Relaxed structures from a DFT study of the reaction Si-CH3 + H2O → Si-OH + CH4 of one molecule with one Si-CH3 bond in organosilicate glass (SiCOH) with one methyl group to each Si (modelled as Si22C22O33H66)

They can include metastable forms, forms that only their symmetry keeps from distorting, and reference structures, such as a clean host or a free molecule. Many lattices were held, and may come from another functional. Learned potentials proposed many of the starting structures, and made any amorphous part.

A cell of the film after the reaction, with the volatile product taken out (21 C, 64 H, 34 O and 22 Si atoms), relaxed in r2SCAN+rVV10:
141
Lattice="11.9226 0.101 -0.072 0.0994 11.7058 -0.0318 -0.0716 -0.0326 11.9666" pbc="T T T"
O 2.326 3.684 0.096
O 4.746 4.715 0.236
O 0.859 1.494 0.414
O 6.152 0.172 0.462
Si 4.569 0.554 0.54
O 4.432 2.157 0.612
Si 3.749 3.611 0.886
Si 10.074 10.588 0.854
H 3.21 8.711 1.006
O 10.576 0.37 1.139
O 7.269 4.633 1.115
H 3.469 6.966 1.201
H 4.847 8.068 1.208
O 8.472 10.623 1.167
C 3.805 7.954 1.53
Si 11.79 1.342 1.603
H 8.16 7.513 1.639
H 8.383 2.014 1.65
H 11.981 9.288 1.654
Si 7.274 11.583 1.687
H 10.499 8.34 1.79
C 10.918 9.343 1.916
O 4.059 11.603 1.862
O 11.133 2.772 2.01
C 7.817 1.458 2.404
O 9.504 4.728 2.513
Si 7.948 5.204 2.471
C 7.828 7.038 2.565
H 6.999 2.103 2.74
C 3.532 3.926 2.684
H 6.789 7.334 2.738
H 2.974 4.853 2.848
O 6.373 10.796 2.815
H 1.404 11.29 2.766
H 10.841 9.604 2.977
C 0.786 0.503 3.089
Si 10.767 3.91 3.086
H 2.974 3.117 3.167
H 4.507 4.023 3.173
Si 4.806 11.079 3.227
H 8.482 1.288 3.259
O 0.11 4.825 3.345
H 8.427 7.439 3.389
Si 3.66 8.194 3.355
H 1.544 1.198 3.465
O 7.164 4.489 3.717
H 1.538 6.964 3.665
O 4.071 9.741 3.731
H 1.284 8.708 3.776
H 0.104 0.276 3.914
C 1.969 7.897 4.045
O 4.746 7.229 4.114
H 5.029 1.598 4.246
H 0.409 4.945 4.254
O 10.454 3.215 4.529
C 4.607 0.646 4.582
H 3.568 0.826 4.879
H 11.356 7.448 5.042
H 2.006 7.841 5.14
Si 7.157 4.741 5.327
H 5.158 0.328 5.473
H 9.646 7.356 5.518
O 6.708 6.274 5.6
Si 5.336 7.14 5.629
H 6.312 9.379 5.613
H 5.039 3.576 5.848
O 8.674 4.619 5.881
C 10.664 7.52 5.888
H 6.439 2.5 6.036
Si 10.03 3.744 6.015
C 6.079 3.523 6.184
H 1.861 11.269 6.24
H 0.104 11.446 6.179
H 10.725 8.534 6.295
C 5.718 8.802 6.331
O 4.23 6.315 6.501
H 4.806 9.368 6.55
O 11.176 4.781 6.554
H 9.108 1.585 6.711
C 0.984 11.595 6.812
H 0.983 0.963 7.035
C 9.781 2.326 7.155
Si 11.022 6.282 7.204
H 6.308 8.701 7.248
H 6.1 3.733 7.259
H 10.711 1.817 7.42
H 3.729 1.169 7.634
H 2.233 4.352 7.916
O 0.999 9.039 8.005
H 9.318 2.685 8.081
H 3.85 3.662 8.145
Si 3.921 6.125 8.087
O 0.49 6.472 8.071
H 8.276 11.172 8.178
H 4.808 11.535 8.222
O 9.807 6.242 8.292
C 3.187 4.48 8.437
Si 0.841 10.614 8.365
C 4.2 0.758 8.533
O 2.928 7.326 8.543
Si 1.358 7.654 8.781
H 4.966 1.468 8.864
O 5.32 6.306 8.897
O 11.316 10.969 8.993
O 9.947 8.724 9.105
O 7.643 7.469 9.215
C 8.488 11.201 9.252
Si 9.243 7.281 9.408
H 5.299 9.438 9.398
O 2.024 10.987 9.417
H 2.999 4.383 9.512
H 8.485 0.545 9.583
H 6.005 3.634 9.662
Si 10.014 10.256 9.66
H 0.171 4.244 9.846
H 7.624 10.784 9.781
Si 2.964 0.455 9.866
Si 6.197 7.218 9.918
H 11.12 2.875 9.956
H 7.714 3.797 10.103
O 2.13 1.818 10.16
C 5.387 8.821 10.298
C 6.711 3.595 10.498
C 11.769 3.58 10.488
C 1.102 7.8 10.599
H 4.377 8.671 10.69
H 6.703 2.582 10.914
H 0.108 8.155 10.878
H 1.83 8.526 10.98
H 5.955 9.391 11.041
C 9.639 6.668 11.099
H 1.29 6.845 11.105
H 10.714 6.527 11.234
O 3.817 11.658 11.189
Si 1.268 2.592 11.306
H 11.172 4.066 11.266
H 9.149 5.711 11.3
O 6.44 6.36 11.28
O 10.217 10.16 11.268
Si 6.244 4.827 11.789
H 9.293 7.38 11.854

A cell of the film after the reaction, with the volatile product taken out (21 C, 64 H, 34 O and 22 Si atoms), relaxed in r2SCAN+rVV10:
141
Lattice="11.9226 0.101 -0.072 0.0994 11.7058 -0.0318 -0.0716 -0.0326 11.9666" pbc="T T T"
H 9.404 7.339 -0.053
O 4.566 4.714 0.217
O 0.737 1.398 0.4
O 2.135 3.651 0.374
O 6.117 0.249 0.678
Si 4.526 0.584 0.718
O 4.321 2.182 0.773
Si 9.954 10.501 0.939
Si 3.649 3.639 1.02
O 7.09 4.555 1.091
H 3.151 8.81 1.123
O 10.489 0.268 1.209
H 3.597 7.094 1.232
H 4.846 8.339 1.303
O 8.371 10.566 1.336
H 7.929 7.534 1.457
Si 11.653 1.318 1.597
H 0.784 4.661 1.596
C 3.822 8.096 1.613
H 11.893 9.211 1.671
O 10.921 2.746 1.846
H 10.433 8.236 1.831
H 8.392 1.969 1.88
Si 7.226 11.572 1.887
C 10.835 9.245 1.957
O 3.996 11.629 2.027
O 0.113 5.032 2.191
O 9.418 4.852 2.291
Si 7.842 5.239 2.357
C 7.655 7.067 2.406
C 7.849 1.397 2.637
Si 10.833 4.162 2.622
H 6.619 7.334 2.626
C 3.562 4.053 2.807
H 7.071 2.049 3.047
H 3.063 5.013 2.974
H 10.779 9.494 3.022
O 6.293 10.804 3.001
H 1.251 11.407 2.963
C 0.653 0.662 3.163
H 4.574 4.133 3.221
H 8.279 7.501 3.196
H 8.556 1.162 3.442
H 1.426 1.388 3.438
H 3.012 3.294 3.374
Si 3.657 8.229 3.448
Si 4.727 11.11 3.402
O 7.157 4.541 3.668
H 1.658 6.801 3.839
H 1.236 8.515 3.77
H 11.898 0.66 3.945
O 3.972 9.78 3.904
O 4.81 7.298 4.148
C 1.991 7.805 4.124
O 10.96 3.897 4.215
H 4.952 1.641 4.389
C 4.526 0.696 4.74
H 3.484 0.883 5.022
H 11.476 7.408 5.167
H 2.012 7.858 5.219
Si 7.304 4.798 5.27
H 5.07 0.395 5.641
O 8.884 4.769 5.621
O 6.772 6.291 5.609
H 9.752 7.419 5.598
H 9.347 1.667 5.657
Si 10.279 3.942 5.69
Si 5.409 7.171 5.657
H 6.403 9.401 5.657
H 6.766 2.515 6.034
H 5.316 3.534 5.967
C 10.768 7.529 5.992
C 6.38 3.523 6.221
C 9.995 2.239 6.329
H 0.241 11.297 6.281
H 10.931 1.69 6.441
H 10.877 8.541 6.394
C 5.819 8.818 6.38
O 4.273 6.366 6.508
H 1.989 11.216 6.5
H 4.914 9.387 6.619
O 11.246 4.78 6.693
C 1.052 11.525 6.979
H 0.989 0.904 7.161
H 9.51 2.279 7.311
H 6.474 3.728 7.294
Si 11.036 6.275 7.317
H 6.424 8.703 7.285
H 3.691 1.122 7.771
H 2.262 4.338 7.795
H 3.888 3.643 7.945
Si 3.936 6.101 8.075
H 8.401 11.213 8.098
O 1.031 9.022 8.221
C 3.222 4.427 8.315
O 9.745 6.229 8.318
O 0.442 6.46 8.287
H 4.751 11.463 8.33
O 2.924 7.254 8.603
Si 0.845 10.596 8.556
C 4.185 0.704 8.653
H 4.984 1.392 8.947
O 5.327 6.276 8.899
Si 1.38 7.609 8.945
O 9.939 8.691 9.16
O 11.304 10.942 9.154
C 8.479 11.178 9.189
O 7.618 7.474 9.304
H 3.046 4.234 9.379
H 5.207 9.397 9.387
Si 9.218 7.255 9.461
H 8.428 0.502 9.592
H 7.562 10.725 9.582
O 1.984 11.03 9.632
H 5.763 3.602 9.65
Si 9.959 10.221 9.721
H 11.243 2.853 9.814
H 0.248 4.259 9.907
Si 6.151 7.206 9.946
Si 2.983 0.458 10.027
H 7.485 3.775 10.03
O 2.235 1.875 10.332
C 5.324 8.807 10.302
C 11.788 3.548 10.464
C 6.497 3.571 10.46
H 4.328 8.655 10.725
C 1.181 7.737 10.772
H 6.512 2.56 10.883
H 5.905 9.403 11.016
C 9.631 6.603 11.133
H 0.181 8.076 11.059
H 11.074 3.971 11.177
H 10.702 6.415 11.242
H 1.901 8.47 11.153
H 9.108 5.659 11.322
O 6.327 6.338 11.312
H 1.379 6.782 11.271
O 10.018 10.103 11.338
O 3.839 11.658 11.344
Si 1.217 2.556 11.4
Si 6.074 4.798 11.769

A cell of the film after the gas was taken out (22 C, 66 H, 33 O and 22 Si atoms), relaxed in r2SCAN+rVV10:
143
Lattice="11.9226 0.101 -0.072 0.0994 11.7058 -0.0318 -0.0716 -0.0326 11.9666" pbc="T T T"
O 2.163 3.63 0.078
O 0.734 1.399 0.198
O 6.117 0.22 0.377
Si 4.532 0.589 0.449
O 4.367 2.191 0.476
Si 3.652 3.631 0.739
Si 10.026 10.58 0.797
O 6.961 4.581 1.04
H 3.006 8.787 1.084
O 8.415 10.623 1.065
O 10.521 0.345 1.156
H 4.618 8.058 1.166
H 3.185 7.036 1.297
H 8.032 7.444 1.444
Si 11.743 1.365 1.466
H 8.377 2.035 1.536
H 0.144 5.591 1.498
C 3.602 8.009 1.576
H 11.9 9.238 1.611
Si 7.245 11.615 1.593
H 10.397 8.314 1.714
O 11.102 2.824 1.764
O 4.032 11.667 1.789
C 10.833 9.307 1.856
C 7.821 1.48 2.297
O 9.27 4.616 2.271
Si 7.747 5.166 2.33
C 7.716 7.005 2.393
C 3.609 4.001 2.54
C 0.034 5.336 2.559
H 6.704 7.36 2.607
H 7.013 2.13 2.651
Si 10.731 4.084 2.711
H 3.247 5.015 2.736
O 6.344 10.853 2.736
H 1.327 11.376 2.762
H 4.626 3.943 2.946
H 1.017 5.04 2.935
H 10.742 9.562 2.918
C 0.813 0.669 2.969
H 11.644 6.339 3.022
H 8.502 1.3 3.137
H 2.975 3.299 3.092
H 1.656 1.341 3.16
H 8.371 7.387 3.184
Si 4.788 11.17 3.159
Si 3.627 8.294 3.401
O 7.004 4.513 3.633
O 4.047 9.851 3.703
H 1.193 8.522 3.778
H 0.196 0.64 3.873
H 5.063 1.703 4.143
O 4.785 7.345 4.07
O 10.719 3.553 4.256
H 1.783 6.937 4.316
C 2.022 8.004 4.272
C 4.617 0.766 4.489
H 3.581 0.974 4.779
H 11.503 7.571 5.139
Si 7.177 4.791 5.23
H 2.079 8.371 5.305
H 5.157 0.447 5.387
H 9.752 7.324 5.356
O 6.728 6.319 5.539
O 8.753 4.707 5.587
Si 5.366 7.2 5.585
H 6.345 9.435 5.608
Si 10.122 3.85 5.74
H 5.15 3.583 5.926
C 10.692 7.552 5.87
H 9.223 1.577 6.034
H 0.129 11.357 6.048
H 6.586 2.55 6.056
C 6.209 3.568 6.202
H 1.886 11.226 6.174
H 10.609 8.55 6.312
C 5.75 8.849 6.318
O 4.236 6.37 6.422
H 4.835 9.412 6.536
C 9.808 2.276 6.643
O 11.152 4.8 6.571
C 0.983 11.55 6.705
H 0.955 0.926 6.895
H 10.73 1.772 6.94
Si 10.975 6.3 7.192
H 6.334 8.742 7.237
H 6.287 3.808 7.268
H 3.736 1.162 7.549
H 9.237 2.486 7.555
H 2.231 4.362 7.767
H 3.853 3.677 7.993
Si 3.897 6.145 7.996
O 0.961 9.033 7.961
O 0.401 6.478 8.135
H 8.292 11.288 8.13
H 4.817 11.535 8.148
O 9.699 6.291 8.213
C 3.181 4.483 8.3
Si 0.819 10.615 8.284
C 4.203 0.757 8.452
O 2.877 7.314 8.469
H 4.964 1.473 8.785
O 5.285 6.343 8.822
Si 1.322 7.663 8.762
O 11.299 10.995 8.914
O 9.902 8.768 9.047
O 7.582 7.551 9.193
C 8.485 11.272 9.208
Si 9.182 7.333 9.347
O 2.009 11.004 9.322
H 2.985 4.358 9.37
H 5.174 9.468 9.361
H 5.959 3.671 9.488
H 8.489 0.602 9.581
Si 9.998 10.299 9.601
H 11.143 2.856 9.663
H 0.16 4.255 9.719
H 7.608 10.844 9.707
Si 2.956 0.462 9.776
Si 6.128 7.265 9.861
H 7.645 3.854 10.002
O 2.14 1.841 10.058
C 11.724 3.544 10.288
C 5.289 8.848 10.256
C 6.629 3.635 10.352
C 1.118 7.857 10.582
H 4.289 8.675 10.664
H 6.618 2.618 10.758
H 0.118 8.188 10.874
H 1.83 8.613 10.931
H 11.048 3.968 11.038
C 9.618 6.695 11.021
H 5.859 9.426 10.992
H 10.692 6.498 11.091
H 1.344 6.919 11.104
O 3.785 11.659 11.11
Si 1.185 2.55 11.17
H 9.09 5.762 11.244
O 6.357 6.384 11.212
O 10.22 10.196 11.208
Si 6.078 4.839 11.636
H 9.353 7.421 11.794
O 4.476 4.703 11.917

A cell of the film with the gas or its products, at a minimum along the reaction's path (22 C, 68 H, 34 O and 22 Si atoms), relaxed in r2SCAN+rVV10:
146
Lattice="11.7805 -0.0868 0.4694 -0.0951 12.0112 -0.5051 0.4679 -0.5009 11.1745" pbc="T T T"
O 1.018 5.452 -0.07
O 0.976 11.181 -0.062
H 10.721 1.258 0.386
Si 2.455 10.882 0.533
Si 2.461 5.609 0.67
H 7.788 9.096 0.807
H 5.248 9.164 0.83
H 3.507 1.136 1.018
O 2.661 7.178 1.014
H 10.326 3.518 1.185
C 8.724 8.677 1.189
H 7.429 11.522 1.16
O 7.267 2.773 1.288
H 9.462 5.051 1.33
H 9.915 0.012 1.359
H 5.485 7.586 1.587
H 8.472 7.752 1.721
C 5.023 8.572 1.721
O 2.328 9.702 1.674
C 3.344 0.354 1.767
C 9.734 4.136 1.868
H 9.164 9.383 1.894
H 2.458 3.506 1.97
Si 3.209 8.341 2.014
H 0.333 9.901 1.962
H 11.445 11.121 2.037
H 4.329 0.04 2.123
H 0.8 1.216 2.08
C 6.884 11.809 2.065
C 2.588 4.571 2.188
H 6.257 0.565 2.276
O 11.245 10.252 2.407
H 6.345 10.934 2.436
Si 8.231 3.274 2.514
H 2.809 0.78 2.619
H 0.36 2.832 2.628
H 3.589 4.687 2.619
H 5.508 9.041 2.583
C 0.123 1.769 2.735
H 10.391 4.434 2.693
H 10.88 1.548 2.854
H 1.857 4.852 2.953
H 7.003 5.327 3.087
O 8.681 1.928 3.337
C 7.24 4.392 3.611
O 9.243 11.479 3.605
H 9.857 8.504 3.717
Si 8.109 0.489 3.839
C 2.919 7.832 3.765
H 6.299 3.921 3.912
H 3.472 6.906 3.964
H 1.865 7.642 3.989
H 3.464 11.241 4.194
H 11.518 8.659 4.259
H 4.71 0.568 4.54
Si 0.239 1.295 4.506
H 7.785 4.645 4.527
H 3.284 8.585 4.47
C 10.486 8.905 4.516
Si 10.274 10.749 4.654
O 11.65 11.631 4.734
H 7.58 9.046 4.91
O 1.734 1.634 5.048
H 0.568 5.219 5.021
C 4.084 0.021 5.25
O 7.285 0.724 5.228
H 4.051 4.978 5.185
H 1.456 9.845 5.192
H 10.254 8.384 5.445
H 6.597 10.407 5.454
H 4.648 11.561 5.48
O 10.912 2.071 5.787
C 7.155 9.531 5.798
C 1.03 5.163 6.014
Si 2.857 1.105 6.096
H 1.611 4.236 6.062
H 5.443 5.619 6.079
H 1.713 6.011 6.108
O 9.559 10.993 6.134
C 4.488 5.095 6.182
C 1.274 9.545 6.226
O 6.111 2.827 6.288
H 6.454 8.828 6.253
H 1.745 8.573 6.392
H 7.656 6.629 6.451
Si 7.153 1.623 6.556
O 3.529 2.436 6.74
H 3.814 5.719 6.774
H 11.975 9.329 6.821
Si 8.522 10.04 6.939
O 8.569 2.222 6.999
Si 4.772 3.456 6.967
Si 10.166 2.43 7.182
O 2.118 0.272 7.278
H 8.216 5.21 7.343
O 10.341 4.027 7.421
C 7.93 6.26 7.446
Si 1.876 10.801 7.424
O 9.325 8.758 7.505
H 5.088 8.025 7.643
O 6.526 0.717 7.747
Si 11.472 5.139 7.739
O 10.767 6.605 7.652
O 3.341 10.37 8
H 7.045 6.314 8.085
Si 9.341 7.255 8.103
O 7.986 10.848 8.248
H 10.714 0.405 8.443
H 1.4 7.701 8.474
C 10.819 1.481 8.604
O 5.008 3.622 8.566
C 5.34 8.39 8.643
O 0.799 10.936 8.622
H 6.427 8.492 8.71
H 11.881 1.692 8.769
H 2.781 6.635 8.818
H 7.808 3.809 9.014
Si 6.955 -0.061 9.106
Si 4.499 9.979 9.06
O 5.54 11.225 9.175
H 2.197 2.589 9.332
O 11.989 4.875 9.268
C 1.917 7.144 9.263
H 5.035 7.62 9.361
H 10.274 1.746 9.514
H 3.246 1.183 9.552
O 9.316 7.377 9.72
C 2.973 2.156 9.972
Si 4.445 3.263 10.05
Si 0.758 5.913 10.008
H 2.293 7.858 9.998
H 9.169 3.741 10.141
C 8.077 3.786 10.073
O 7.575 0.951 10.196
H 7.759 4.739 10.514
O 11.263 9.05 10.495
O 3.853 9.779 10.532
Si 11.956 10.517 10.541
H 9.946 -0.28 10.837
O 4.089 4.679 10.781
Si 7.252 2.379 10.925
O 5.632 2.556 10.905
Si 10.303 7.812 10.948
H 2.528 1.99 10.959
O 11.298 6.552 11.242
C 10.784 -0.259 11.541

A cell of the film with the gas or its products, at a minimum along the reaction's path (22 C, 68 H, 34 O and 22 Si atoms), relaxed in r2SCAN+rVV10:
146
Lattice="11.7805 -0.0868 0.4694 -0.0951 12.0112 -0.5051 0.4679 -0.5009 11.1745" pbc="T T T"
O 1.06 5.567 0.002
H 5.504 9.031 0.279
O 0.897 10.712 0.37
C 10.487 0.22 0.639
H 10.899 1.233 0.635
Si 2.517 10.787 0.572
Si 2.519 5.654 0.73
H 8.054 9.466 0.74
H 5.754 7.363 0.808
H 2.647 1.209 0.884
O 2.825 7.213 1.041
H 10.099 3.546 1.052
C 5.437 8.359 1.139
C 8.906 8.872 1.083
H 7.005 11.673 1.117
O 7.062 2.703 1.221
H 9.21 5.067 1.185
H 4.225 0.584 1.324
C 3.154 0.475 1.516
H 10.122 0.004 1.647
H 8.514 7.99 1.6
C 9.503 4.165 1.733
O 2.964 9.734 1.742
H 9.461 9.475 1.801
Si 3.737 8.281 1.871
H 6.158 8.703 1.886
H 0.762 1.582 2.123
H 2.433 3.591 2.095
C 6.593 11.848 2.117
C 2.606 4.655 2.275
Si 8.027 3.277 2.409
H 5.864 0.546 2.518
H 10.165 4.482 2.547
H 6.185 10.91 2.505
H 2.961 0.722 2.565
H 3.619 4.749 2.687
H 0.322 3.151 2.825
H 10.842 1.893 2.9
H 6.696 5.277 2.939
H 1.903 4.996 3.041
H 11.145 9.007 3.13
O 8.525 1.958 3.249
C 11.859 1.998 3.279
H 2.147 9.966 3.272
O 9.094 11.493 3.397
C 7.013 4.386 3.495
C 3.827 7.819 3.659
Si 7.947 0.529 3.762
H 4.472 6.942 3.786
H 6.115 3.871 3.852
H 9.68 8.438 3.957
H 2.842 7.59 4.078
C 10.563 9.076 4.055
H 1.087 10.665 4.147
O 1.818 10.025 4.185
H 3.657 11.307 4.245
H 4.251 8.634 4.257
H 7.572 4.716 4.378
Si 10.12 10.814 4.462
O 11.485 11.709 4.474
H 4.691 0.807 4.597
H 7.36 8.988 4.788
H 11.187 8.676 4.861
Si 11.943 1.301 4.966
H 0.382 5.004 5.005
O 1.655 1.538 5.098
H 3.985 4.932 5.124
O 7.287 0.745 5.231
C 4.154 0.154 5.29
H 6.451 10.375 5.394
C 7.004 9.482 5.701
O 10.839 2.044 5.885
H 1.572 5.916 5.94
O 9.447 10.904 5.948
H 4.868 -0.214 6.032
H 1.555 4.139 6.014
C 0.927 5.032 5.956
H 5.346 5.593 6.048
H 1.232 9.011 6.035
Si 2.81 1.059 6.143
C 4.393 5.061 6.131
H 6.304 8.8 6.19
O 6.011 2.784 6.319
Si 7.088 1.609 6.571
H 7.486 6.555 6.551
H 3.7 5.691 6.694
O 3.402 2.436 6.791
C 0.739 9.583 6.821
Si 8.435 9.934 6.782
H 11.674 10.027 6.842
Si 4.664 3.445 6.964
O 8.486 2.23 7.054
O 9.271 8.627 7.227
O 2.099 0.183 7.313
Si 10.085 2.356 7.287
H 8.222 5.13 7.298
C 7.898 6.158 7.485
O 10.324 3.923 7.619
H 0.316 8.911 7.569
Si 1.859 10.789 7.619
O 6.487 0.646 7.728
O 10.75 6.508 7.671
H 5.052 7.83 7.669
Si 11.473 5.051 7.782
O 3.37 10.195 7.823
Si 9.321 7.209 8.019
O 7.976 10.743 8.123
H 7.091 6.129 8.221
H 1.713 7.539 8.312
H 10.522 0.235 8.452
O 4.895 3.675 8.555
C 5.315 8.247 8.645
C 10.686 1.297 8.659
H 6.402 8.369 8.69
H 11.759 1.447 8.825
Si 6.934 -0.189 9.044
H 7.611 3.727 8.951
H 2.979 6.477 8.95
Si 4.46 9.85 8.973
O 1.236 11.149 9.09
O 5.536 11.065 9.098
H 2.058 2.832 9.228
C 2.095 7.067 9.223
O 12.111 4.846 9.272
H 5.04 7.504 9.4
H 2.887 1.304 9.541
H 10.162 1.543 9.587
O 9.32 7.524 9.615
C 2.743 2.321 9.912
H 2.417 7.85 9.91
Si 4.331 3.243 10.021
C 7.895 3.675 10.003
Si 0.849 5.943 9.979
H 8.988 3.649 10.057
O 7.528 0.806 10.169
O 11.342 9.134 10.32
O 3.712 9.764 10.402
H 7.561 4.607 10.478
Si 7.101 2.241 10.839
O 5.477 2.35 10.756
Si 10.379 7.907 10.797
Si 12.114 10.492 10.787
H 2.238 2.265 10.883
O 4.131 4.626 10.865
H 10.102 -0.304 11.127
O 11.344 6.627 11.084

A cell of the film with the gas or its products, at a minimum along the reaction's path (22 C, 68 H, 34 O and 22 Si atoms), relaxed in r2SCAN+rVV10:
146
Lattice="11.7805 -0.0868 0.4694 -0.0951 12.0112 -0.5051 0.4679 -0.5009 11.1745" pbc="T T T"
O 1.069 5.677 0.079
O 0.89 10.806 0.238
C 10.539 0.347 0.566
H 11.027 1.326 0.571
Si 2.475 10.91 0.605
Si 2.554 5.791 0.748
H 10.056 3.566 0.792
H 2.724 1.333 0.855
H 5.517 9.022 0.851
H 8.078 9.606 0.936
H 9.292 5.149 0.985
O 2.8 7.352 1.104
H 7.232 11.843 1.053
O 7.096 2.833 1.153
C 8.788 8.804 1.158
H 8.205 7.917 1.431
C 9.571 4.232 1.516
H 10.2 0.134 1.586
C 3.091 0.599 1.578
H 4.184 0.654 1.551
H 5.66 7.453 1.648
C 5.293 8.478 1.776
O 2.762 9.882 1.835
H 9.378 9.099 2.03
H 0.851 1.941 2.11
H 2.585 3.683 2.05
Si 3.475 8.437 2.126
Si 8.1 3.435 2.3
H 10.322 4.51 2.259
C 2.748 4.745 2.254
H 6.029 0.655 2.413
H 6.393 11.023 2.393
C 6.872 -0.028 2.544
H 2.759 0.888 2.578
H 3.783 4.849 2.605
H 5.867 8.934 2.589
C 0.162 2.359 2.845
H 6.842 5.495 2.834
H 0.339 3.436 2.913
H 10.921 2.129 2.953
H 2.085 5.044 3.072
O 8.589 2.155 3.205
C 7.127 4.586 3.378
H 11.41 9.397 3.352
O 9.254 11.748 3.421
H 11.301 6.249 3.575
Si 8.062 0.712 3.728
H 6.211 4.093 3.723
H 9.609 6.759 3.744
C 3.124 7.972 3.881
O 10.646 9.529 3.925
H 3.624 7.034 4.143
H 2.05 7.84 4.06
H 3.378 11.33 4.116
H 7.693 4.884 4.266
C 10.469 6.351 4.279
Si 10.324 11.046 4.413
H 4.646 0.632 4.463
Si 0.297 1.577 4.494
H 3.486 8.74 4.574
H 10.218 5.371 4.695
H 7.699 8.955 4.794
O 11.799 -0.123 4.902
H 4.029 4.96 5.047
O 1.765 1.772 5.144
H 10.75 7.035 5.081
C 4.045 0.067 5.183
O 7.331 0.899 5.172
H 0.658 4.986 5.153
H 6.743 10.384 5.23
H 1.398 9.965 5.306
H 4.637 11.558 5.353
C 7.277 9.518 5.637
H 5.456 5.657 5.836
O 10.933 2.138 5.907
O 9.689 10.984 5.905
C 4.502 5.151 6.015
Si 2.908 1.162 6.129
H 6.551 8.874 6.141
C 1.089 5.085 6.154
H 1.71 5.986 6.157
H 7.922 6.62 6.241
O 6.22 2.99 6.347
H 1.731 4.217 6.329
C 1.116 9.73 6.337
H 1.363 8.681 6.522
Si 7.18 1.711 6.554
H 3.856 5.828 6.579
O 3.656 2.464 6.742
Si 8.642 10.065 6.758
Si 4.815 3.582 6.925
H 11.809 9.741 6.882
O 8.604 2.198 7.104
O 2.209 0.337 7.348
Si 10.19 2.446 7.311
H 8.285 5.275 7.324
C 8.046 6.341 7.295
O 9.472 8.81 7.348
Si 1.954 10.868 7.516
O 6.476 0.738 7.648
O 10.363 4.034 7.606
O 10.86 6.619 7.747
H 5.214 7.993 7.71
H 7.091 6.493 7.805
Si 11.524 5.136 7.865
O 3.442 10.312 7.894
Si 9.419 7.333 8.028
O 8.094 10.946 8.019
H 10.704 0.378 8.524
O 4.938 3.889 8.514
H 1.429 7.787 8.499
C 10.843 1.448 8.701
C 5.346 8.329 8.743
H 2.802 6.706 8.825
H 11.912 1.626 8.859
H 7.598 3.9 8.89
H 6.42 8.402 8.946
O 1.103 11.048 8.888
Si 6.993 -0.061 8.969
Si 4.532 9.958 9.047
O 5.655 11.137 9.075
H 2.086 3.009 9.188
C 1.956 7.233 9.283
O 12.071 4.904 9.389
H 4.94 7.552 9.399
H 2.954 1.492 9.459
H 10.316 1.706 9.624
O 9.28 7.518 9.642
C 2.79 2.498 9.853
C 7.918 3.838 9.933
H 9.011 3.795 9.947
Si 4.366 3.442 9.973
H 2.356 7.953 10.001
O 7.549 0.977 10.076
Si 0.802 6.031 10.073
H 7.614 4.773 10.422
O 11.208 9.182 10.376
O 3.815 9.926 10.497
O 5.505 2.543 10.71
Si 12.059 10.531 10.689
H 2.295 2.416 10.828
Si 7.129 2.402 10.772
O 4.133 4.824 10.817
Si 10.286 7.931 10.864
H 10.128 -0.097 11.09
O 11.289 6.687 11.192
